Relaxed structures: P-4m2 AlGaAs2(001) [zincblende (100)] on Fm-3m NaCl(100)

2 cells of AlGaAs2(001) on 2 of NaCl(100), with [110] along [001]; the film is strained by −1.8% and −1.8% in the plane and +1.7% along its normal. The learned potential PET-MAD placed the film on the substrate, for up to three pairs of terminations. DFT then relaxed up to 6 Å on each side of the interface, with the rest of the substrate held and the rest of the film rigid, and the same atoms of each slab alone.

The interface (8 Al, 16 As, 14 Cl, 8 Ga and 14 Na atoms), relaxed in r2SCAN+rVV10:
60
Lattice="3.9255 3.9255 0 -3.9255 3.9255 0 0 0 53.76" pbc="T T F"
Cl -1.96 1.96 6.868
Cl -1.96 5.886 6.868
Na -3.922 3.925 6.974
Na 0.003 3.925 6.974
Na -1.952 1.968 9.681
Cl -3.923 3.925 9.713
Cl 0.002 3.925 9.713
Na -1.952 5.893 9.681
Na 0 0 12.48
Cl -1.963 1.963 12.48
Cl 1.963 1.963 12.48
Na 0 3.926 12.48
Cl 0 0 15.255
Na -1.963 1.963 15.255
Na 1.963 1.963 15.255
Cl 0 3.926 15.255
Na 0 0 18.031
Cl -1.963 1.963 18.031
Cl 1.963 1.963 18.031
Na 0 3.926 18.031
Na -1.938 1.965 20.81
Na 1.903 1.965 20.814
Cl -0.02 3.964 20.804
Cl -0.02 7.816 20.804
Cl 1.79 1.965 23.566
Na -0.043 4.068 23.552
Na -0.04 7.712 23.552
Cl -1.883 1.965 23.679
Ga -0.308 1.966 26.167
As -0.244 4.237 26.564
As -0.244 7.545 26.565
Al -2.212 3.939 28.054
Al 1.713 3.917 28.053
As 1.716 1.966 29.51
As 1.728 5.891 29.493
Ga -0.245 1.966 30.945
Ga -0.236 5.891 30.937
As -0.241 3.928 32.383
As 3.684 3.928 32.383
Al -2.204 3.928 33.824
Al 1.722 3.928 33.824
As 1.725 1.966 35.265
As 1.725 5.891 35.265
Ga -0.238 1.966 36.709
Ga -0.238 5.891 36.709
As -0.241 3.928 38.151
As 3.684 3.928 38.151
Al -2.204 3.928 39.592
Al 1.722 3.928 39.592
As 1.725 1.966 41.032
As 1.725 5.891 41.032
Ga -0.238 1.966 42.476
Ga -0.238 5.891 42.476
As -0.236 3.936 43.909
As 3.687 3.92 43.911
Al -2.199 3.931 45.37
Al 1.725 3.93 45.373
As -1.885 1.967 46.889
As 1.409 1.967 46.885
Ga -0.238 5.892 46.953

The strained slab of P-4m2 AlGaAs2(001) [zincblende (100)] alone (8 Al, 16 As and 8 Ga atoms), relaxed in r2SCAN+rVV10:
32
Lattice="3.9255 3.9255 0 -3.9255 3.9255 0 0 0 33.6" pbc="T T F"
Ga -0.278 1.964 6.497
As -0.278 4.236 6.612
As -0.277 7.543 6.613
Al -2.24 3.927 8.143
Al 1.685 3.926 8.142
As 1.678 1.964 9.598
As 1.692 5.889 9.598
Ga -0.277 1.966 11.039
Ga -0.277 5.891 11.03
As -0.279 3.929 12.473
As 3.647 3.929 12.473
Al -2.241 3.929 13.914
Al 1.684 3.929 13.914
As 1.687 1.966 15.354
As 1.687 5.891 15.354
Ga -0.275 1.966 16.798
Ga -0.275 5.891 16.798
As -0.279 3.929 18.24
As 3.647 3.929 18.24
Al -2.241 3.929 19.681
Al 1.684 3.929 19.681
As 1.687 1.966 21.121
As 1.687 5.891 21.121
Ga -0.275 1.966 22.565
Ga -0.275 5.891 22.565
As -0.273 3.937 23.999
As 3.65 3.921 24
Al -2.236 3.931 25.459
Al 1.688 3.93 25.463
As -1.922 1.968 26.978
As 1.372 1.967 26.974
Ga -0.275 5.892 27.042
